Relaxed surfaces of OsNi23Si8 (P4/mmm)

Miller indices refer to the conventional cell with roughly a = 6.9 Å, c = 7.0 Å. A slab's termination, or an adsorbate's site, needn't be the most stable one. Unless it was free, the lattice is the bulk crystal's, which may come from another functional.

A (111) slab (46 Ni, 2 Os and 16 Si atoms), relaxed in RPBE with the first 32 atoms held:
64
Lattice="10.0051 0 0 5.0026 8.7327 0 0 0 20.5877" pbc="T T F"
Ni 8.763 3.639 5.943
Ni 11.248 3.639 5.943
Ni 2.519 1.488 5.979
Si 5.003 1.5 5.988
Ni 7.486 1.488 5.979
Si 10.005 1.51 6.009
Ni 3.761 3.712 5.99
Ni 6.244 3.712 5.99
Os 10.005 5.833 6.025
Ni 5.003 5.87 5.981
Si 7.481 5.881 5.978
Si 12.529 5.881 5.978
Ni 6.266 8.076 5.989
Ni 8.741 8.079 5.973
Ni 11.269 8.079 5.973
Ni 13.744 8.076 5.989
Si 2.487 0.068 8.007
Ni 5.003 0.068 8.007
Si 7.518 0.068 8.007
Ni 10.005 0.068 8.007
Ni 3.738 2.218 7.967
Ni 6.267 2.218 7.967
Ni 8.756 2.254 8.012
Ni 11.254 2.254 8.012
Si 5.003 4.445 7.992
Ni 7.504 4.434 8.007
Si 10.005 4.424 8.022
Ni 12.506 4.434 8.007
Ni 6.251 6.614 8.002
Ni 13.759 6.614 8.002
Ni 8.74 6.65 8.047
Ni 11.27 6.65 8.047
Ni 3.737 0.739 10.01
Ni 6.268 0.739 10.01
Ni 1.253 0.811 10.042
Ni 8.752 0.811 10.042
Ni 10.005 3.001 10.04
Ni 8.757 5.171 10.042
Ni 11.254 5.171 10.042
Si 2.47 2.996 10.059
Os 5.003 2.972 10.096
Si 7.535 2.996 10.059
Ni 3.751 5.216 10.052
Ni 6.255 5.216 10.052
Si 10.005 7.348 10.098
Si 5.003 7.368 10.073
Ni 7.488 7.361 10.062
Ni 12.522 7.361 10.062
Ni 2.542 1.585 12.044
Ni 7.463 1.585 12.044
Si 10.005 1.56 12.035
Si 7.507 5.921 12.049
Si 12.503 5.921 12.049
Si 5.003 1.462 12.108
Ni 8.739 3.712 12.066
Ni 11.272 3.712 12.066
Ni 3.743 3.786 12.136
Ni 6.263 3.786 12.136
Ni 10.005 5.914 12.076
Ni 5.003 5.993 12.102
Ni 6.243 8.133 12.082
Ni 8.764 8.067 12.09
Ni 11.246 8.067 12.09
Ni 13.767 8.133 12.082

A (111) slab (46 Ni, 2 Os and 16 Si atoms), relaxed in RPBE with the first 32 atoms held:
64
Lattice="10.0051 0 0 5.0026 8.7327 0 0 0 20.5877" pbc="T T F"
Si 5.003 1.493 5.981
Ni 2.523 1.583 6.022
Ni 7.482 1.583 6.022
Si 10.005 1.563 6.038
Ni 8.738 3.723 6.014
Ni 11.273 3.723 6.014
Ni 3.745 3.768 5.959
Ni 6.261 3.768 5.959
Si 7.51 5.929 6.028
Ni 10.005 5.929 6.011
Si 12.501 5.929 6.028
Ni 5.003 5.981 5.98
Ni 6.242 8.119 6.013
Ni 8.767 8.078 5.999
Ni 11.244 8.078 5.999
Ni 13.768 8.119 6.013
Ni 1.249 0.824 8.029
Ni 3.738 0.769 8.047
Ni 6.267 0.769 8.047
Ni 8.756 0.824 8.029
Si 2.483 3.001 8.03
Os 5.003 3.001 8.03
Si 7.522 3.001 8.03
Ni 10.005 3.001 8.03
Ni 3.738 5.233 8.013
Ni 6.267 5.233 8.013
Ni 8.756 5.179 8.032
Ni 11.254 5.179 8.032
Si 5.003 7.376 8.042
Ni 7.504 7.368 8.03
Si 10.005 7.359 8.019
Ni 12.506 7.368 8.03
Ni 8.738 6.65 10.035
Ni 11.272 6.65 10.035
Si 2.492 0.066 10.095
Ni 5.003 0.06 10.083
Si 7.513 0.066 10.095
Ni 10.005 0.064 10.06
Ni 3.738 2.224 10.11
Ni 6.267 2.224 10.11
Ni 8.749 2.259 10.068
Ni 11.261 2.259 10.068
Ni 7.508 4.434 10.071
Si 10.005 4.401 10.058
Ni 12.503 4.434 10.071
Si 5.003 4.467 10.119
Ni 6.248 6.622 10.075
Ni 13.763 6.622 10.075
Ni 2.522 1.491 12.104
Si 5.003 1.503 12.094
Ni 7.483 1.491 12.104
Si 10.005 1.511 12.069
Ni 8.763 3.638 12.139
Ni 11.248 3.638 12.139
Ni 3.761 3.716 12.094
Ni 6.245 3.716 12.094
Os 10.005 5.831 12.05
Ni 5.003 5.878 12.108
Si 7.481 5.883 12.103
Si 12.529 5.883 12.103
Ni 6.265 8.081 12.094
Ni 8.741 8.077 12.118
Ni 11.269 8.077 12.118
Ni 13.746 8.081 12.094

A (111) slab with N added as an adsorbate (1 N, 46 Ni, 2 Os and 16 Si atoms), relaxed in RPBE with the first 32 atoms held:
65
Lattice="10.0051 0 0 5.0026 8.7327 0 0 0 20.5877" pbc="T T F"
Si 5.003 1.493 5.981
Ni 2.523 1.583 6.022
Ni 7.482 1.583 6.022
Si 10.005 1.563 6.038
Ni 8.738 3.723 6.014
Ni 11.273 3.723 6.014
Ni 3.745 3.768 5.959
Ni 6.261 3.768 5.959
Si 7.51 5.929 6.028
Ni 10.005 5.929 6.011
Si 12.501 5.929 6.028
Ni 5.003 5.981 5.98
Ni 6.242 8.119 6.013
Ni 8.767 8.078 5.999
Ni 11.244 8.078 5.999
Ni 13.768 8.119 6.013
Ni 1.249 0.824 8.029
Ni 3.738 0.769 8.047
Ni 6.267 0.769 8.047
Ni 8.756 0.824 8.029
Si 2.483 3.001 8.03
Os 5.003 3.001 8.03
Si 7.522 3.001 8.03
Ni 10.005 3.001 8.03
Ni 3.738 5.233 8.013
Ni 6.267 5.233 8.013
Ni 8.756 5.179 8.032
Ni 11.254 5.179 8.032
Si 5.003 7.376 8.042
Ni 7.504 7.368 8.03
Si 10.005 7.359 8.019
Ni 12.506 7.368 8.03
Ni 10.02 0.06 10.039
Ni 13.766 6.638 10.049
Ni 8.73 6.657 10.046
Ni 5.038 0.04 10.08
Si 2.496 0.072 10.084
Si 7.506 0.062 10.087
Ni 3.722 2.193 10.101
Ni 6.257 2.244 10.115
Ni 8.741 2.252 10.076
Ni 11.226 2.313 10.105
Ni 7.572 4.437 10.108
Si 10.015 4.434 10.054
Ni 12.522 4.425 10.087
Si 5.027 4.459 10.108
Ni 6.234 6.616 10.051
Ni 11.255 6.59 10.075
Si 10.009 1.406 12.029
Si 12.606 5.932 12.031
Si 7.397 5.976 12.048
Ni 2.474 1.535 12.108
Si 5.013 1.51 12.096
Ni 7.449 1.481 12.104
Ni 3.849 3.673 12.08
Ni 6.314 3.757 12.108
Ni 4.992 5.879 12.093
Ni 11.284 8.05 12.144
Ni 6.276 8.085 12.083
Ni 13.75 8.09 12.08
Ni 8.746 8.174 12.131
Os 9.912 5.898 12.175
Ni 8.846 3.504 12.256
Ni 11.359 3.745 12.28
N 10.007 4.478 13.311

A (111) slab with N added as an adsorbate (1 N, 46 Ni, 2 Os and 16 Si atoms), relaxed in RPBE with the first 32 atoms held:
65
Lattice="10.0051 0 0 5.0026 8.7327 0 0 0 20.5877" pbc="T T F"
Si 5.003 1.493 5.981
Ni 2.523 1.583 6.022
Ni 7.482 1.583 6.022
Si 10.005 1.563 6.038
Ni 8.738 3.723 6.014
Ni 11.273 3.723 6.014
Ni 3.745 3.768 5.959
Ni 6.261 3.768 5.959
Si 7.51 5.929 6.028
Ni 10.005 5.929 6.011
Si 12.501 5.929 6.028
Ni 5.003 5.981 5.98
Ni 6.242 8.119 6.013
Ni 8.767 8.078 5.999
Ni 11.244 8.078 5.999
Ni 13.768 8.119 6.013
Ni 1.249 0.824 8.029
Ni 3.738 0.769 8.047
Ni 6.267 0.769 8.047
Ni 8.756 0.824 8.029
Si 2.483 3.001 8.03
Os 5.003 3.001 8.03
Si 7.522 3.001 8.03
Ni 10.005 3.001 8.03
Ni 3.738 5.233 8.013
Ni 6.267 5.233 8.013
Ni 8.756 5.179 8.032
Ni 11.254 5.179 8.032
Si 5.003 7.376 8.042
Ni 7.504 7.368 8.03
Si 10.005 7.359 8.019
Ni 12.506 7.368 8.03
Ni 2.565 4.41 10.024
Ni 7.515 4.426 10.049
Si 10.009 4.389 10.026
Ni 5.055 0.034 10.122
Si 2.514 0.07 10.107
Si 7.51 0.053 10.11
Ni 10.037 0.074 10.053
Ni 3.743 2.191 10.116
Ni 6.271 2.232 10.095
Ni 8.748 2.241 10.056
Ni 11.259 2.282 10.052
Si 5.017 4.477 10.109
Ni 6.231 6.615 10.06
Ni 11.229 6.555 10.125
Ni 8.73 6.659 10.095
Ni 13.746 6.653 10.069
Si 10.017 1.541 12.045
Si 12.583 5.873 12.046
Ni 7.472 1.496 12.085
Ni 2.439 1.585 12.103
Si 5.023 1.658 12.096
Ni 3.768 3.732 12.085
Ni 6.248 3.73 12.089
Ni 8.787 3.651 12.098
Ni 11.233 3.835 12.056
Si 7.398 5.815 12.063
Ni 4.994 5.899 12.109
Ni 6.365 8.065 12.069
Ni 13.807 8.129 12.082
Os 9.841 5.964 12.28
Ni 11.334 8.05 12.325
Ni 8.869 8.36 12.345
N 9.995 7.326 13.461

A (111) slab with O added as an adsorbate (46 Ni, 1 O, 2 Os and 16 Si atoms), relaxed in RPBE with the first 32 atoms held:
65
Lattice="10.0051 0 0 5.0026 8.7327 0 0 0 20.5877" pbc="T T F"
Ni 8.763 3.639 5.943
Ni 11.248 3.639 5.943
Ni 2.519 1.488 5.979
Si 5.003 1.5 5.988
Ni 7.486 1.488 5.979
Si 10.005 1.51 6.009
Ni 3.761 3.712 5.99
Ni 6.244 3.712 5.99
Os 10.005 5.833 6.025
Ni 5.003 5.87 5.981
Si 7.481 5.881 5.978
Si 12.529 5.881 5.978
Ni 6.266 8.076 5.989
Ni 8.741 8.079 5.973
Ni 11.269 8.079 5.973
Ni 13.744 8.076 5.989
Si 2.487 0.068 8.007
Ni 5.003 0.068 8.007
Si 7.518 0.068 8.007
Ni 10.005 0.068 8.007
Ni 3.738 2.218 7.967
Ni 6.267 2.218 7.967
Ni 8.756 2.254 8.012
Ni 11.254 2.254 8.012
Si 5.003 4.445 7.992
Ni 7.504 4.434 8.007
Si 10.005 4.424 8.022
Ni 12.506 4.434 8.007
Ni 6.251 6.614 8.002
Ni 13.759 6.614 8.002
Ni 8.74 6.65 8.047
Ni 11.27 6.65 8.047
Ni 1.256 0.824 10.038
Ni 3.747 0.77 10.018
Ni 6.273 0.752 10.012
Ni 8.756 0.8 10.03
Ni 3.747 5.209 10.042
Ni 11.249 5.156 10.014
Ni 7.498 7.395 10.04
Si 2.473 2.992 10.056
Os 5.017 2.992 10.07
Si 7.541 3.024 10.083
Ni 9.973 2.999 10.059
Ni 6.285 5.243 10.121
Ni 8.739 5.192 10.094
Si 5.004 7.367 10.064
Si 10.009 7.356 10.086
Ni 12.515 7.358 10.066
Ni 7.502 1.547 12.037
Si 10.028 1.542 12.031
Ni 11.309 3.714 12.046
Ni 10.085 5.939 12.038
Si 12.508 5.922 12.037
Si 5.012 1.479 12.098
Ni 2.537 1.573 12.054
Ni 8.83 3.671 12.136
Ni 3.746 3.768 12.13
Ni 4.949 5.989 12.071
Ni 6.25 8.112 12.067
Ni 8.776 8.069 12.074
Ni 11.257 8.096 12.093
Ni 13.773 8.131 12.079
Ni 6.224 3.695 12.161
Si 7.508 6.034 12.166
O 7.546 4.705 13.235

A (111) slab with O added as an adsorbate (46 Ni, 1 O, 2 Os and 16 Si atoms), relaxed in RPBE with the first 32 atoms held:
65
Lattice="10.0051 0 0 5.0026 8.7327 0 0 0 20.5877" pbc="T T F"
Si 5.003 1.493 5.981
Ni 2.523 1.583 6.022
Ni 7.482 1.583 6.022
Si 10.005 1.563 6.038
Ni 8.738 3.723 6.014
Ni 11.273 3.723 6.014
Ni 3.745 3.768 5.959
Ni 6.261 3.768 5.959
Si 7.51 5.929 6.028
Ni 10.005 5.929 6.011
Si 12.501 5.929 6.028
Ni 5.003 5.981 5.98
Ni 6.242 8.119 6.013
Ni 8.767 8.078 5.999
Ni 11.244 8.078 5.999
Ni 13.768 8.119 6.013
Ni 1.249 0.824 8.029
Ni 3.738 0.769 8.047
Ni 6.267 0.769 8.047
Ni 8.756 0.824 8.029
Si 2.483 3.001 8.03
Os 5.003 3.001 8.03
Si 7.522 3.001 8.03
Ni 10.005 3.001 8.03
Ni 3.738 5.233 8.013
Ni 6.267 5.233 8.013
Ni 8.756 5.179 8.032
Ni 11.254 5.179 8.032
Si 5.003 7.376 8.042
Ni 7.504 7.368 8.03
Si 10.005 7.359 8.019
Ni 12.506 7.368 8.03
Ni 10.017 0.049 10.047
Ni 7.538 4.423 10.049
Si 10.006 4.396 10.039
Ni 8.765 6.659 10.007
Si 2.496 0.061 10.09
Si 7.493 0.083 10.1
Ni 3.708 2.246 10.084
Ni 8.73 2.214 10.085
Ni 11.244 2.262 10.066
Ni 12.484 4.444 10.069
Si 5.006 4.472 10.112
Ni 6.269 6.608 10.091
Ni 13.778 6.614 10.064
Ni 11.295 6.693 10.052
Ni 4.997 0.111 10.154
Ni 6.242 2.236 10.155
Os 10.009 5.797 12.028
Ni 2.534 1.469 12.086
Si 10.024 1.506 12.064
Ni 8.779 3.631 12.121
Ni 11.265 3.621 12.147
Ni 3.771 3.716 12.081
Ni 6.263 3.788 12.066
Ni 4.989 5.893 12.119
Si 7.489 5.874 12.093
Si 12.538 5.861 12.096
Ni 8.699 8.004 12.101
Ni 6.246 8.086 12.1
Ni 13.757 8.069 12.069
Ni 7.552 1.509 12.162
Si 4.915 1.592 12.177
Ni 11.268 7.988 12.186
O 6.037 0.89 13.258
